Relaxed point defects in K4Sn2SiGe (I-4)

Each is one defect in a periodic cell, named by the atoms that it adds and removes. Nearby atoms may have rearranged, and its site needn't be the most stable one. Unless it was free, the lattice is the bulk crystal's, which may come from another functional.

One interstitial Ge atom (Ge9K32Si8Sn16, charge +2), loosely relaxed in r2SCAN:
65
Lattice="-11.055 0 0 0 -11.055 0 0 0 18.0185" pbc="T T T"
K -4.28 -9.542 0.013
Ge -6.13 -6.52 0.846
Ge -4.693 -4.365 0.766
Sn -10.327 -1.247 1.047
Sn -0.676 -9.699 1.063
K -7.857 -3.704 1.898
K -3.007 -7.133 2.134
K -2.929 -1.491 2.128
K -8.09 -9.527 2.204
Si -6.199 -1.055 3.538
Si -4.894 -10.062 3.604
Sn -0.681 -4.261 3.739
Sn -10.512 -6.98 3.863
K -4.614 -3.992 4.181
K -6.479 -7.108 4.372
K -1.581 -9.952 4.597
Ge -9.069 -4.802 4.6
K -9.539 -1.277 4.574
Si -6.604 -10.484 5.265
Si -4.546 -0.73 5.263
Sn -2.099 -6.326 5.449
Sn -10.73 -5.302 6.52
K -7.085 -2.681 6.741
K -9.381 -8.747 6.763
K -1.767 -2.398 6.756
K -4.131 -8.808 6.892
Sn -4.201 -5.001 7.678
Sn -6.823 -6.334 7.894
Ge -1.08 -10.399 8.111
Ge -9.984 -0.811 8.112
K -7.017 -9.96 8.949
K -4.122 -1.291 8.951
K -1.14 -7.116 9.236
K -9.694 -3.955 9.481
Ge -10.363 -10.07 9.937
Sn -4.713 -6.926 9.909
Ge -0.731 -1.16 9.899
Sn -6.076 -4.339 9.96
K -8.402 -7.082 11.216
K -2.497 -4.03 11.166
K -2.561 -9.578 11.313
K -8.396 -1.479 11.407
Sn -6.181 -9.724 12.422
Sn -4.755 -1.27 12.455
Si -0.511 -6.484 12.64
Si -10.276 -4.424 12.737
K -9.814 -9.517 13.449
K -1.147 -1.481 13.385
K -3.926 -6.712 13.502
K -6.913 -4.278 13.57
Si -9.933 -6.138 14.391
Si -0.948 -4.838 14.354
Sn -4.171 -10.296 14.527
Sn -6.757 -0.644 14.537
K -6.986 -8.055 15.633
K -3.887 -2.879 15.622
K -1.461 -8.047 15.763
K -9.445 -2.858 15.762
Sn -1.23 -0.593 16.914
Sn -9.694 -10.295 16.983
Ge -4.348 -6.195 17.023
Ge -6.503 -4.774 17.006
K -9.457 -6.721 17.841
K -1.389 -4.232 17.8
K -6.598 -1.307 17.973

One interstitial Ge atom (Ge9K32Si8Sn16, charge -2), loosely relaxed in r2SCAN:
65
Lattice="-11.055 0 0 0 -11.055 0 0 0 18.0185" pbc="T T T"
K -4.214 -9.542 0.172
K -6.839 -1.553 0.221
Ge -6.194 -6.634 0.802
Ge -4.895 -4.411 0.833
Sn -0.625 -9.637 1.143
Sn -10.391 -1.361 1.05
Ge -0.163 -6.047 1.626
K -8.407 -4.288 2.088
K -8.077 -9.514 2.196
K -2.92 -1.398 2.235
K -3.086 -7.035 2.479
Sn -0.887 -4.11 3.471
Si -6.139 -0.973 3.695
Si -4.879 -9.956 3.765
Sn -10.279 -7.281 3.776
K -4.367 -3.946 4.322
K -6.791 -7.028 4.46
K -9.546 -1.187 4.515
K -1.468 -9.908 4.656
Si -6.539 -10.42 5.45
Sn -9.747 -4.793 5.401
Si -4.464 -0.627 5.398
Sn -1.259 -6.172 5.748
K -1.547 -2.611 6.607
K -7.093 -2.633 6.734
K -9.523 -8.526 6.819
K -3.958 -8.434 6.803
Sn -4.292 -4.848 7.875
Sn -6.864 -6.278 7.973
Ge -9.988 -0.72 8.145
Ge -1.137 -10.397 8.179
K -7.007 -9.873 8.914
K -9.899 -4.127 8.95
K -4.073 -1.27 8.862
K -1.238 -7.037 9.188
Ge -0.718 -1.171 9.931
Ge -10.415 -10.019 9.996
Sn -6.311 -4.249 10.023
Sn -4.795 -6.789 10.052
K -8.468 -7.089 11.191
K -2.61 -3.99 11.152
K -2.61 -9.544 11.334
K -8.5 -1.592 11.319
Sn -6.278 -9.81 12.457
Si -10.458 -4.495 12.465
Sn -4.779 -1.292 12.46
Si -0.677 -6.569 12.566
K -9.894 -9.546 13.503
K -1.193 -1.499 13.45
K -3.971 -6.742 13.601
K -7.053 -4.325 13.566
Si -9.999 -6.135 14.165
Si -1.007 -4.859 14.237
Sn -4.218 -10.341 14.564
Sn -6.795 -0.745 14.583
K -6.9 -8.214 15.687
K -4.014 -2.884 15.715
K -9.575 -3.014 15.896
K -1.448 -7.841 16.108
Sn -9.738 -10.334 17.022
Ge -6.616 -4.874 17
Sn -1.291 -0.614 16.98
Ge -4.375 -6.171 17.071
K -9.323 -6.85 17.382
K -1.591 -4.125 17.773

One interstitial Ge atom (Ge9K32Si8Sn16, charge +1, atomic moments summing to 0.5 μB), loosely relaxed in r2SCAN:
65
Lattice="-11.055 0 0 0 -11.055 0 0 0 18.0185" pbc="T T T"
K -4.276 -9.562 0.051
Ge -6.15 -6.555 0.843
Ge -4.734 -4.388 0.78
Sn -10.295 -1.277 1.009
Sn -0.679 -9.751 1.063
K -7.897 -3.778 1.95
K -8.052 -9.504 2.171
K -2.983 -7.105 2.158
K -2.894 -1.497 2.157
Si -6.143 -1.011 3.516
Si -4.86 -9.999 3.598
Sn -0.631 -4.293 3.566
Sn -10.295 -6.859 3.797
K -4.568 -3.978 4.25
K -6.61 -7.025 4.382
K -9.519 -1.125 4.511
K -1.561 -9.839 4.623
Ge -9.196 -4.429 4.741
Si -4.478 -0.683 5.233
Si -6.549 -10.458 5.261
Sn -1.968 -6.25 5.376
Sn -10.499 -5.678 6.613
K -7.069 -2.604 6.747
K -1.543 -2.566 6.706
K -9.299 -8.901 6.762
K -4.145 -8.657 6.835
Sn -4.219 -4.931 7.778
Sn -6.846 -6.282 7.894
Ge -1.062 -10.452 8.096
Ge -9.938 -0.83 8.16
K -4.04 -1.309 8.829
K -6.948 -9.931 8.998
K -1.222 -7.148 9.184
K -9.747 -3.998 9.465
Ge -10.374 -10.069 9.942
Ge -0.711 -1.186 9.91
Sn -4.788 -6.873 9.959
Sn -6.169 -4.272 9.955
K -8.476 -7.075 11.163
K -2.559 -4.043 11.166
K -2.583 -9.573 11.301
K -8.395 -1.5 11.381
Sn -4.776 -1.241 12.415
Sn -6.228 -9.708 12.476
Si -0.563 -6.509 12.646
Si -10.331 -4.451 12.733
K -9.822 -9.524 13.431
K -1.169 -1.493 13.381
K -3.957 -6.735 13.541
K -6.949 -4.312 13.544
Si -9.986 -6.154 14.399
Si -1.002 -4.856 14.352
Sn -4.198 -10.315 14.547
Sn -6.769 -0.691 14.538
K -3.931 -2.903 15.619
K -7.025 -8.069 15.665
K -1.479 -8.085 15.771
K -9.463 -2.899 15.756
Sn -1.236 -0.633 16.911
Sn -9.71 -10.31 16.962
Ge -4.361 -6.215 17.038
Ge -6.532 -4.81 17.003
K -1.419 -4.244 17.794
K -9.527 -6.727 17.93
K -6.629 -1.356 17.992

One interstitial Ge atom (Ge9K32Si8Sn16, charge -1, atomic moments summing to 0.5 μB), relaxed in r2SCAN:
65
Lattice="-11.055 0 0 0 -11.055 0 0 0 18.0185" pbc="T T T"
K -4.258 -9.576 0.137
K -6.804 -1.536 0.159
Ge -6.199 -6.648 0.843
Ge -4.872 -4.435 0.845
Sn -10.396 -1.352 1.047
Sn -0.631 -9.745 1.093
Ge -0.046 -5.644 1.793
K -8.05 -9.595 2.178
K -2.961 -1.446 2.206
K -2.954 -7.05 2.325
K -8.211 -4.113 2.265
Si -4.89 -10.022 3.717
Sn -10.249 -7.277 3.718
Sn -0.818 -3.887 3.654
Si -6.163 -1.038 3.696
K -6.751 -7.083 4.413
K -4.324 -3.99 4.362
K -1.501 -9.947 4.638
K -9.566 -1.118 4.564
Si -6.562 -10.436 5.405
Si -4.496 -0.654 5.397
Sn -1.298 -6.219 5.577
Sn -9.782 -4.885 5.561
K -7.104 -2.641 6.739
K -1.565 -2.589 6.734
K -9.505 -8.53 6.78
K -3.995 -8.456 6.776
Sn -4.28 -4.831 7.911
Sn -6.838 -6.273 7.951
Ge -9.986 -0.707 8.149
Ge -1.133 -10.377 8.159
K -7.012 -9.871 8.898
K -4.094 -1.232 8.872
K -1.23 -7.003 9.097
K -9.854 -4.078 9.09
Ge -0.715 -1.125 9.945
Ge -10.405 -9.984 9.968
Sn -6.301 -4.255 10.027
Sn -4.803 -6.799 10.057
K -8.477 -7.082 11.18
K -2.621 -3.997 11.172
K -2.608 -9.513 11.32
K -8.492 -1.563 11.333
Sn -4.799 -1.28 12.443
Sn -6.29 -9.795 12.459
Si -0.654 -6.557 12.543
Si -10.428 -4.487 12.546
K -1.209 -1.508 13.435
K -9.893 -9.553 13.461
K -3.988 -6.753 13.601
K -7.047 -4.341 13.564
Si -10.029 -6.17 14.224
Si -1.038 -4.886 14.239
Sn -4.241 -10.342 14.557
Sn -6.814 -0.744 14.572
K -6.976 -8.193 15.674
K -4.058 -2.908 15.672
K -9.567 -3.044 15.882
K -1.48 -7.969 15.97
Sn -1.299 -0.655 16.946
Sn -9.737 -10.388 16.967
Ge -6.631 -4.887 17.045
Ge -4.403 -6.212 17.079
K -9.403 -6.879 17.546
K -1.629 -4.145 17.628

One interstitial Si atom (Ge8K32Si9Sn16, charge +2), loosely relaxed in r2SCAN:
65
Lattice="-11.055 0 0 0 -11.055 0 0 0 18.0185" pbc="T T T"
Ge -4.881 -4.351 0.948
Sn -0.809 -9.742 0.958
Ge -6.15 -6.615 0.994
Sn -10.265 -1.176 1.023
K -8.296 -9.27 1.98
K -2.712 -1.693 1.968
K -2.753 -6.911 2.178
K -8.167 -3.985 2.283
Si -5.629 -0.149 2.812
Sn -10.28 -6.749 3.478
Sn -0.68 -4.201 3.477
Si -4.572 -9.409 3.851
K -4.189 -4.257 4.445
K -1.196 -9.736 4.534
K -6.802 -6.788 4.486
Si -6.265 -1.604 4.484
K -9.635 -1.267 4.627
Si -4.214 -0.484 4.885
Si -6.409 -10.345 5.067
Sn -1.28 -6.237 5.551
Sn -9.778 -4.774 5.614
K -9.597 -8.328 6.844
K -1.495 -2.659 6.772
K -3.808 -8.3 6.956
K -7.367 -2.868 7.25
Sn -4.315 -4.772 8.016
Ge -1.145 -10.404 8.058
Sn -6.793 -6.358 8.052
Ge -9.944 -0.645 8.077
K -7.061 -9.821 9.012
K -4.032 -1.273 9.023
K -1.212 -6.999 9.217
K -9.987 -4.122 9.299
Ge -10.453 -9.953 9.904
Ge -0.675 -1.125 9.867
Sn -4.749 -6.856 10.111
Sn -6.274 -4.364 10.21
K -8.485 -7.044 11.297
K -2.624 -4.037 11.277
K -2.589 -9.526 11.363
K -8.493 -1.559 11.364
Sn -6.25 -9.75 12.437
Sn -4.824 -1.291 12.456
Si -0.64 -6.536 12.649
Si -10.433 -4.456 12.688
K -9.868 -9.535 13.383
K -1.221 -1.497 13.369
K -4.037 -6.72 13.638
K -7.068 -4.316 13.705
Si -1.069 -4.875 14.349
Si -10.038 -6.145 14.36
Sn -6.852 -0.703 14.509
Sn -4.271 -10.337 14.553
K -7.082 -8.087 15.689
K -1.531 -8.091 15.728
K -9.595 -2.908 15.74
K -3.996 -2.937 15.68
Sn -9.799 -10.256 16.895
Sn -1.248 -0.713 16.89
Ge -4.425 -6.15 17.17
Ge -6.664 -4.862 17.188
K -9.616 -6.645 17.81
K -1.456 -4.307 17.784
K -6.823 -1.486 17.892
K -4.305 -9.538 18

One interstitial Si atom (Ge8K32Si9Sn16, charge +4), relaxed in r2SCAN:
65
Lattice="-11.055 0 0 0 -11.055 0 0 0 18.0185" pbc="T T T"
K -4.487 -9.477 0.154
Ge -4.974 -4.258 0.938
Sn -0.928 -9.599 1.214
Sn -10.545 -1.099 1.246
Ge -6.324 -6.383 1.375
K -3.063 -1.483 2.15
K -7.988 -9.694 2.341
K -3.228 -7.107 2.302
K -8.001 -3.281 2.252
Si -10.939 -7.73 2.79
Sn -0.34 -4.884 2.821
Sn -8.752 -6.393 2.935
Si -4.811 -10.06 3.744
Si -6.117 -1.037 3.692
K -4.363 -4.013 4.365
K -1.518 -10.241 4.7
K -9.459 -1.206 4.805
K -6.078 -7.152 4.876
Sn -0.898 -6.723 5.076
Sn -9.603 -5.01 5.333
Si -4.405 -0.765 5.348
Si -6.44 -10.5 5.47
K -9.346 -8.721 6.675
K -1.591 -2.668 6.775
K -6.998 -2.609 6.883
K -3.854 -8.718 6.967
Sn -4.314 -4.959 7.839
Sn -6.993 -6.244 8.031
Ge -1.087 -10.435 8.084
Ge -9.969 -0.799 8.151
K -4.104 -1.281 8.931
K -7.027 -9.898 9.009
K -1.198 -7.097 9.125
K -9.834 -4.067 9.247
Ge -10.413 -10.057 9.94
Ge -0.762 -1.166 9.898
Sn -4.883 -6.938 9.97
Sn -6.173 -4.283 10.069
K -8.551 -7.104 11.244
K -2.664 -4.055 11.167
K -2.655 -9.572 11.34
K -8.516 -1.552 11.344
Sn -6.32 -9.752 12.518
Sn -4.897 -1.276 12.504
Si -0.75 -6.536 12.654
Si -10.522 -4.476 12.67
K -1.296 -1.521 13.295
K -9.963 -9.575 13.424
K -4.151 -6.764 13.478
K -7.167 -4.324 13.591
Si -10.105 -6.176 14.323
Si -1.121 -4.88 14.391
Sn -6.963 -0.742 14.551
Sn -4.371 -10.346 14.672
K -7.253 -8.133 15.616
K -4.14 -2.89 15.605
K -1.669 -8.054 15.71
K -9.652 -2.894 15.816
Sn -1.366 -0.451 16.974
Sn -9.802 -10.229 17.168
Ge -4.912 -6.2 17.186
Ge -6.893 -4.683 17.356
K -9.759 -6.591 17.626
K -1.745 -4.217 17.726
K -6.756 -1.251 17.966

One interstitial Si atom (Ge8K32Si9Sn16, charge -2), loosely relaxed in r2SCAN:
65
Lattice="-11.055 0 0 0 -11.055 0 0 0 18.0185" pbc="T T T"
Sn -0.744 -9.796 0.943
Ge -6.188 -6.669 0.859
Ge -4.853 -4.407 0.875
Sn -10.285 -1.274 0.917
K -8.222 -9.492 2.163
K -2.722 -1.603 2.183
Si -5.491 -0.087 2.197
K -2.983 -7.107 2.32
K -8.043 -3.934 2.33
Sn -10.282 -6.819 3.504
Sn -0.724 -4.278 3.476
Si -4.779 -9.759 3.985
Si -6.317 -1.326 4.033
K -6.705 -6.998 4.41
K -4.329 -4.023 4.409
K -1.511 -9.823 4.589
K -9.589 -1.226 4.592
Si -6.609 -10.411 5.458
Si -4.528 -0.596 5.522
Sn -1.293 -6.279 5.557
Sn -9.744 -4.801 5.566
K -9.492 -8.473 6.71
K -1.527 -2.62 6.728
K -3.991 -8.452 6.872
K -7.072 -2.617 6.91
Sn -6.794 -6.284 7.982
Sn -4.242 -4.788 7.985
Ge -1.077 -10.402 8.122
Ge -9.921 -0.698 8.148
K -6.964 -9.876 8.878
K -4.011 -1.219 8.898
K -1.194 -7.003 9.086
K -9.843 -4.086 9.119
Ge -10.338 -9.94 9.907
Ge -0.663 -1.101 9.946
Sn -4.767 -6.822 10.074
Sn -6.261 -4.284 10.098
K -8.455 -7.063 11.193
K -2.588 -4.013 11.197
K -2.567 -9.507 11.284
K -8.459 -1.554 11.294
Sn -6.249 -9.744 12.366
Sn -4.802 -1.272 12.351
Si -0.627 -6.566 12.619
Si -10.411 -4.494 12.627
K -9.818 -9.555 13.366
K -1.24 -1.496 13.387
K -4.025 -6.72 13.618
K -7.023 -4.32 13.632
Si -10.015 -6.167 14.321
Si -1.041 -4.891 14.306
Sn -4.231 -10.329 14.443
Sn -6.811 -0.702 14.45
K -7.026 -8.162 15.741
K -1.499 -8.136 15.74
K -9.56 -2.921 15.719
K -4.043 -2.871 15.751
Sn -9.766 -10.326 16.847
Sn -1.312 -0.731 16.879
Ge -4.406 -6.217 17.099
Ge -6.62 -4.856 17.092
K -6.832 -1.519 17.813
K -4.232 -9.573 17.859
K -9.552 -6.733 17.904
K -1.501 -4.329 17.878

One interstitial Si atom (Ge8K32Si9Sn16, charge +1, atomic moments summing to 0.4 μB), loosely relaxed in r2SCAN:
65
Lattice="-11.055 0 0 0 -11.055 0 0 0 18.0185" pbc="T T T"
Ge -6.191 -6.637 0.935
Sn -0.834 -9.776 0.979
Ge -4.89 -4.394 0.951
Sn -10.331 -1.229 1.013
K -8.451 -9.266 1.958
K -2.844 -1.62 2.143
K -2.827 -6.975 2.256
K -8.164 -4.037 2.268
Si -5.725 -10.951 2.688
Sn -10.31 -6.728 3.48
Sn -0.722 -4.205 3.514
Si -4.462 -9.574 4.034
Si -6.236 -1.665 4.069
K -6.766 -6.943 4.41
K -4.221 -4.303 4.504
K -1.207 -9.762 4.605
K -9.583 -1.259 4.584
Si -6.595 -10.426 4.964
Si -4.486 -0.573 5.253
Sn -1.225 -6.228 5.622
Sn -9.744 -4.768 5.599
K -9.508 -8.376 6.779
K -1.477 -2.616 6.778
K -3.803 -8.326 7.006
K -7.148 -2.742 7.043
Sn -6.738 -6.286 7.983
Sn -4.235 -4.765 8.045
Ge -1.083 -10.368 8.103
Ge -9.906 -0.654 8.109
K -6.982 -9.841 8.953
K -3.988 -1.234 9.001
K -1.165 -6.968 9.219
K -9.867 -4.064 9.198
Ge -10.364 -9.922 9.91
Ge -0.629 -1.078 9.92
Sn -4.763 -6.807 10.13
Sn -6.267 -4.298 10.138
K -8.466 -7.034 11.263
K -2.595 -4.007 11.284
K -2.573 -9.506 11.363
K -8.472 -1.536 11.351
Sn -6.26 -9.747 12.446
Sn -4.809 -1.276 12.453
Si -0.646 -6.552 12.67
Si -10.435 -4.475 12.66
K -9.844 -9.526 13.376
K -1.227 -1.487 13.405
K -4.038 -6.721 13.66
K -7.062 -4.315 13.669
Si -10.022 -6.146 14.35
Si -1.049 -4.873 14.357
Sn -4.256 -10.329 14.548
Sn -6.835 -0.703 14.53
K -7.083 -8.116 15.72
K -4.033 -2.934 15.698
K -1.548 -8.094 15.751
K -9.582 -2.898 15.753
Sn -9.878 -10.309 16.877
Sn -1.336 -0.741 16.935
Ge -4.426 -6.171 17.154
Ge -6.656 -4.849 17.156
K -9.638 -6.633 17.797
K -1.502 -4.297 17.874
K -6.843 -1.487 17.947
K -4.319 -9.527 17.985

One interstitial Si atom (Ge8K32Si9Sn16, charge -1, atomic moments summing to 0.4 μB), loosely relaxed in r2SCAN:
65
Lattice="-11.055 0 0 0 -11.055 0 0 0 18.0185" pbc="T T T"
Ge -6.178 -6.656 0.864
Ge -4.87 -4.417 0.871
Sn -10.289 -1.271 0.948
Sn -0.741 -9.788 0.957
K -8.226 -9.478 2.164
K -2.74 -1.626 2.153
K -2.96 -7.091 2.323
K -8.082 -3.963 2.324
Si -5.497 -0.064 2.262
Sn -10.292 -6.803 3.49
Sn -0.732 -4.282 3.473
Si -4.742 -9.707 3.992
Si -6.343 -1.369 4.025
K -6.713 -6.974 4.414
K -4.32 -4.045 4.412
K -1.47 -9.822 4.586
K -9.609 -1.242 4.594
Si -6.58 -10.429 5.432
Si -4.519 -0.605 5.463
Sn -1.279 -6.274 5.577
Sn -9.763 -4.803 5.588
K -9.481 -8.471 6.704
K -1.549 -2.614 6.718
K -3.97 -8.446 6.889
K -7.085 -2.625 6.909
Sn -6.786 -6.266 7.983
Sn -4.254 -4.802 7.979
Ge -1.083 -10.391 8.108
Ge -9.932 -0.699 8.131
K -6.979 -9.864 8.873
K -4.034 -1.212 8.88
K -1.199 -7.013 9.104
K -9.838 -4.073 9.127
Ge -10.357 -9.961 9.916
Ge -0.675 -1.101 9.927
Sn -4.776 -6.809 10.099
Sn -6.252 -4.273 10.109
K -8.455 -7.061 11.199
K -2.585 -4.009 11.198
K -2.571 -9.509 11.289
K -8.465 -1.553 11.295
Sn -6.25 -9.761 12.367
Sn -4.788 -1.28 12.369
Si -0.626 -6.564 12.616
Si -10.408 -4.491 12.627
K -9.821 -9.555 13.368
K -1.227 -1.498 13.373
K -4.021 -6.722 13.619
K -7.022 -4.328 13.625
Si -10.014 -6.167 14.318
Si -1.039 -4.889 14.305
Sn -6.805 -0.719 14.446
Sn -4.24 -10.329 14.455
K -7.034 -8.164 15.727
K -1.497 -8.121 15.736
K -9.555 -2.937 15.726
K -4.017 -2.885 15.731
Sn -9.781 -10.327 16.864
Sn -1.267 -0.727 16.871
Ge -4.404 -6.209 17.09
Ge -6.629 -4.868 17.079
K -6.837 -1.529 17.831
K -4.21 -9.545 17.87
K -9.56 -6.722 17.894
K -1.49 -4.345 17.873

K in place of one Sn atom (Ge8K33Si8Sn15, charge +1, atomic moments summing to 0.9 μB), relaxed in r2SCAN:
64
Lattice="-11.055 0 0 0 -11.055 0 0 0 18.0185" pbc="T T T"
K -4.333 -9.561 0.047
K -6.765 -1.492 0.089
Ge -6.093 -6.616 0.98
Ge -4.634 -4.469 0.97
Sn -0.747 -9.85 1.066
Sn -10.341 -1.381 1.086
K -3.2 -1.35 2.01
K -8.081 -9.577 2.24
K -2.952 -7.26 2.387
K -7.883 -3.972 2.38
K -0.832 -3.863 2.909
Sn -10.264 -6.888 3.542
Si -4.845 -10.01 3.683
Si -6.13 -1.022 3.661
K -6.748 -7.142 4.45
K -4.525 -4.1 4.544
K -1.449 -9.83 4.659
K -9.416 -1.014 4.731
Si -4.343 -0.718 5.257
Si -6.403 -10.482 5.451
Sn -1.234 -6.167 5.512
Sn -9.699 -4.758 5.507
K -9.532 -8.438 6.817
K -3.961 -8.408 6.81
K -1.537 -2.576 6.832
K -7.073 -2.551 6.852
Sn -6.856 -6.197 7.904
Sn -4.266 -4.781 7.983
Ge -1.12 -10.344 8.152
Ge -9.959 -0.654 8.159
K -7.019 -9.796 8.943
K -4.097 -1.169 8.871
K -1.257 -6.989 9.137
K -9.86 -4.039 9.112
Ge -0.703 -1.094 9.937
Ge -10.407 -9.944 9.977
Sn -6.309 -4.225 10.039
Sn -4.849 -6.796 10.059
K -8.476 -7.044 11.197
K -2.632 -3.977 11.187
K -2.616 -9.501 11.326
K -8.479 -1.528 11.334
Sn -4.832 -1.254 12.447
Sn -6.282 -9.737 12.495
Si -0.614 -6.589 12.623
Si -10.395 -4.514 12.626
K -9.844 -9.545 13.434
K -1.225 -1.49 13.37
K -4.01 -6.74 13.588
K -7.025 -4.325 13.568
Si -1.107 -4.858 14.207
Si -10.088 -6.135 14.404
Sn -4.249 -10.322 14.566
Sn -6.823 -0.711 14.582
K -4.043 -2.885 15.649
K -7.045 -8.092 15.705
K -9.504 -2.949 15.742
K -1.5 -8.172 15.773
Sn -1.282 -0.775 16.949
Sn -9.758 -10.426 17.028
Ge -4.343 -6.261 17.155
Ge -6.487 -4.815 17.206
K -1.465 -4.424 17.421
K -9.465 -6.812 17.993

K in place of one Sn atom (Ge8K33Si8Sn15, charge +3), relaxed in r2SCAN:
64
Lattice="-11.055 0 0 0 -11.055 0 0 0 18.0185" pbc="T T T"
K -4.357 -9.582 0.002
K -6.771 -1.483 0.045
Ge -6.105 -6.637 0.96
Ge -4.614 -4.503 1
Sn -0.745 -9.811 1.076
Sn -10.394 -1.386 1.147
K -3.208 -1.354 1.972
K -8.03 -9.598 2.175
K -2.979 -7.306 2.349
K -7.825 -3.938 2.319
K -0.803 -3.893 3.042
Si -4.799 -10.006 3.693
Sn -10.11 -6.962 3.719
Si -6.118 -0.987 3.657
K -6.573 -7.181 4.327
K -4.724 -4.012 4.483
K -1.42 -9.921 4.639
K -9.365 -1.009 4.718
Si -4.33 -0.721 5.257
Si -6.368 -10.453 5.46
Sn -9.35 -4.863 5.651
Sn -0.858 -6.3 5.769
K -3.944 -8.451 6.809
K -9.286 -8.693 6.862
K -1.556 -2.546 6.87
K -7.056 -2.385 6.906
Sn -6.941 -6.096 7.685
Sn -4.305 -4.771 7.882
Ge -1.099 -10.324 8.099
Ge -9.981 -0.692 8.159
K -4.076 -1.13 8.855
K -6.973 -9.869 9.051
K -1.307 -7.028 9.25
K -9.939 -4.02 9.18
Sn -5.058 -6.779 9.942
Sn -6.342 -4.153 9.927
Ge -0.746 -1.058 9.935
Ge -10.41 -9.958 9.966
K -8.566 -7.041 11.191
K -2.674 -3.938 11.173
K -2.661 -9.528 11.344
K -8.538 -1.52 11.371
Sn -4.895 -1.234 12.395
Sn -6.32 -9.697 12.518
Si -0.679 -6.559 12.608
Si -10.438 -4.492 12.619
K -1.259 -1.477 13.383
K -9.878 -9.542 13.462
K -7.061 -4.318 13.537
K -4.055 -6.74 13.6
Si -1.154 -4.826 14.197
Si -10.147 -6.127 14.384
Sn -4.26 -10.343 14.541
Sn -6.853 -0.696 14.565
K -4.066 -2.875 15.608
K -7.058 -8.089 15.698
K -9.532 -2.939 15.741
K -1.531 -8.142 15.774
Sn -1.298 -0.724 16.969
Sn -9.738 -10.456 17.072
Ge -4.343 -6.269 17.155
Ge -6.467 -4.802 17.219
K -1.508 -4.359 17.398
K -9.464 -6.812 17.96

K in place of one Sn atom (Ge8K33Si8Sn15, charge -1), relaxed in r2SCAN:
64
Lattice="-11.055 0 0 0 -11.055 0 0 0 18.0185" pbc="T T T"
K -4.226 -9.49 0.076
Ge -6.24 -6.662 0.888
Ge -4.869 -4.453 0.908
Sn -0.757 -9.691 1.034
K -10.343 -1.726 1.474
K -3.1 -1.494 2.11
K -8.131 -9.446 2.155
K -2.926 -7.03 2.264
K -7.875 -4.14 2.467
Sn -10.305 -6.75 3.431
Sn -0.686 -4.155 3.442
Si -4.97 -10.043 3.663
Si -6.286 -1.024 3.666
K -6.709 -7.08 4.429
K -4.255 -4.007 4.405
K -1.59 -9.796 4.512
K -9.562 -1.084 4.941
Si -4.568 -0.665 5.347
Si -6.617 -10.409 5.384
Sn -1.256 -6.167 5.518
Sn -9.733 -4.753 5.578
K -9.554 -8.446 6.689
K -1.562 -2.551 6.716
K -3.993 -8.486 6.795
K -7.014 -2.628 6.824
Sn -6.809 -6.271 7.941
Sn -4.253 -4.798 7.932
Ge -1.104 -10.366 8.082
Ge -9.94 -0.674 8.207
K -7.04 -9.832 8.908
K -4.085 -1.202 8.937
K -1.219 -6.982 9.127
K -9.844 -4.035 9.148
Ge -0.731 -1.077 9.925
Ge -10.428 -9.933 9.963
Sn -4.787 -6.821 10.04
Sn -6.266 -4.265 10.049
K -8.464 -7.087 11.244
K -2.622 -4.001 11.229
K -2.597 -9.497 11.362
K -8.449 -1.519 11.352
Sn -6.275 -9.781 12.414
Sn -4.73 -1.258 12.462
Si -0.626 -6.574 12.574
Si -10.442 -4.476 12.587
K -1.218 -1.487 13.431
K -9.824 -9.569 13.508
K -4.02 -6.812 13.629
K -7.017 -4.337 13.654
Si -10.031 -6.15 14.283
Si -1.068 -4.906 14.258
Sn -6.775 -0.725 14.523
Sn -4.162 -10.381 14.62
K -7.097 -8.223 15.734
K -9.591 -2.878 15.672
K -3.941 -2.926 15.707
K -1.418 -8.244 15.76
Sn -1.37 -0.696 16.92
Sn -9.709 -10.437 17.044
Ge -4.55 -6.177 17.057
Ge -6.762 -4.788 17.209
K -1.57 -4.564 17.742
K -9.627 -6.845 17.831
K -6.573 -1.39 17.989

K in place of one Sn atom (Ge8K33Si8Sn15, charge +2, atomic moments summing to 0.4 μB), relaxed in r2SCAN:
64
Lattice="-11.055 0 0 0 -11.055 0 0 0 18.0185" pbc="T T T"
K -4.333 -9.579 0.046
K -6.76 -1.495 0.062
Ge -6.081 -6.643 0.965
Ge -4.612 -4.498 0.987
Sn -0.741 -9.839 1.073
Sn -10.363 -1.393 1.119
K -3.181 -1.363 2.006
K -8.05 -9.588 2.212
K -7.83 -3.977 2.33
K -2.922 -7.268 2.397
K -0.806 -3.909 2.951
Sn -10.139 -6.898 3.61
Si -4.797 -10.003 3.698
Si -6.103 -0.996 3.656
K -6.629 -7.179 4.371
K -4.61 -4.042 4.512
K -1.415 -9.846 4.652
K -9.365 -1.019 4.726
Si -4.319 -0.721 5.26
Si -6.365 -10.465 5.459
Sn -9.45 -4.863 5.586
Sn -1.006 -6.102 5.702
K -9.425 -8.585 6.822
K -3.938 -8.415 6.81
K -1.562 -2.552 6.848
K -7.047 -2.444 6.893
Sn -6.935 -6.134 7.781
Sn -4.313 -4.777 7.92
Ge -1.119 -10.336 8.133
Ge -9.978 -0.685 8.16
K -4.09 -1.148 8.86
K -7.008 -9.83 8.988
K -9.931 -4.034 9.149
K -1.275 -7.026 9.203
Ge -0.738 -1.086 9.927
Ge -10.417 -9.96 9.972
Sn -4.977 -6.788 9.984
Sn -6.353 -4.195 9.979
K -8.551 -7.04 11.194
K -2.676 -3.96 11.166
K -2.659 -9.519 11.331
K -8.524 -1.523 11.351
Sn -4.877 -1.232 12.416
Sn -6.319 -9.709 12.513
Si -0.674 -6.571 12.615
Si -10.438 -4.503 12.617
K -1.255 -1.482 13.372
K -9.875 -9.539 13.453
K -7.061 -4.317 13.546
K -4.053 -6.739 13.592
Si -1.156 -4.832 14.193
Si -10.149 -6.126 14.396
Sn -4.27 -10.33 14.559
Sn -6.85 -0.707 14.572
K -4.056 -2.879 15.617
K -7.054 -8.098 15.722
K -9.529 -2.941 15.737
K -1.534 -8.159 15.777
Sn -1.288 -0.754 16.963
Sn -9.745 -10.446 17.053
Ge -4.323 -6.278 17.158
Ge -6.458 -4.823 17.208
K -1.485 -4.397 17.398
K -9.47 -6.817 17.991
